Relaxed crystal structures

YTi2Ga4 (I4/mmm), relaxed in PBE:
{"group": "I4/mmm", "cell": {"a": 6.766, "c": 5.479}, "sites": [["Y", "2a", 0, 0, 0], ["Ti", "4d", 0, 0.5, 0.25], ["Ga", "8h", 0.3027, 0.3027, 0]]}

Li3YSc2Si3 (Amm2), relaxed in PBE:
{"group": "Amm2", "cell": {"a": 4.129, "b": 11.871, "c": 6.621}, "sites": [["Y", "2b", 0.5, 0, 0.567], ["Sc", "4e", 0.5, 0.2846, 0.7152], ["Li", "2a", 0, 0, 0.2368], ["Li", "4d", 0, 0.117, 0.8907], ["Si", "4d", 0, 0.3271, 0.9993], ["Si", "2b", 0.5, 0, 0.0188]]}

Li4YScSi3 (Pm), relaxed in PBE:
{"group": "Pm", "cell": {"a": 6.084, "b": 4.328, "c": 6.128, "beta": 109.42}, "sites": [["Y", "1b", 0.567, 0.5, 0], ["Sc", "1b", -0.0026, 0.5, 0.5734], ["Li", "1b", 0.4122, 0.5, 0.4229], ["Li", "1a", 0.2613, 0, 0.0227], ["Li", "1a", 0.0128, 0, 0.2678], ["Li", "1a", 0.8203, 0, 0.8141], ["Si", "1a", 0.3667, 0, 0.6423], ["Si", "1a", 0.6433, 0, 0.386], ["Si", "1b", 0.0455, 0.5, 0.036]]}

Li2YScMg2Si3 (Pm), relaxed in PBE:
{"group": "Pm", "cell": {"a": 7.003, "b": 4.166, "c": 7.049, "beta": 120.88}, "sites": [["Y", "1b", 0.567, 0.5, 0], ["Sc", "1b", -0.0141, 0.5, 0.5836], ["Li", "1b", 0.4124, 0.5, 0.4278], ["Mg", "1a", 0.2325, 0, 0.0067], ["Mg", "1a", -0.0007, 0, 0.2482], ["Li", "1a", 0.7306, 0, 0.7412], ["Si", "1a", 0.3146, 0, 0.6736], ["Si", "1a", 0.6761, 0, 0.3454], ["Si", "1b", -0.0181, 0.5, -0.0144]]}

Li4Y3Si4 (Immm), relaxed in PBE:
{"group": "Immm", "cell": {"a": 14.195, "b": 6.603, "c": 4.285}, "sites": [["Y", "2d", 0.5, 0, 0.5], ["Y", "4e", 0.1295, 0, 0], ["Li", "8n", 0.3283, 0.1909, 0], ["Si", "4f", 0.2131, 0.5, 0], ["Si", "4h", 0, 0.1815, 0.5]]}

Li2YSi2 (I4/mmm), relaxed in PBE:
{"group": "I4/mmm", "cell": {"a": 3.992, "c": 11.263}, "sites": [["Y", "2a", 0, 0, 0], ["Li", "4d", 0, 0.5, 0.25], ["Si", "4e", 0, 0, 0.3967]]}

Li4YScSi4 (P4/mmm), relaxed in PBE:
{"group": "P4/mmm", "cell": {"a": 3.898, "c": 11.354}, "sites": [["Y", "1a", 0, 0, 0], ["Sc", "1d", 0.5, 0.5, 0.5], ["Li", "4i", 0, 0.5, 0.2524], ["Si", "2h", 0.5, 0.5, 0.1026], ["Si", "2g", 0, 0, 0.3993]]}

Li3YScSi3 (P4/nmm), relaxed in PBE:
{"group": "P4/nmm", "origin": 2, "cell": {"a": 3.947, "c": 18.29}, "sites": [["Li", "2a", 0.75, 0.25, 0], ["Li", "4f", 0.75, 0.25, 0.3087], ["Y", "2c", 0.25, 0.25, 0.845], ["Sc", "2c", 0.25, 0.25, 0.4412], ["Si", "2c", 0.25, 0.25, 0.0908], ["Si", "2c", 0.25, 0.25, 0.2184], ["Si", "2c", 0.25, 0.25, 0.592]]}

Li2YSi2 (P4/mmm), relaxed in PBE:
{"group": "P4/mmm", "cell": {"a": 3.972, "c": 5.854}, "sites": [["Y", "1a", 0, 0, 0], ["Li", "2e", 0, 0.5, 0.5], ["Si", "2h", 0.5, 0.5, 0.1981]]}

LiScSi (F-43m), relaxed in PBE:
{"group": "F-43m", "cell": {"a": 6.265}, "sites": [["Sc", "4a", 0, 0, 0], ["Li", "4b", 0.5, 0.5, 0.5], ["Si", "4c", 0.25, 0.25, 0.25]]}
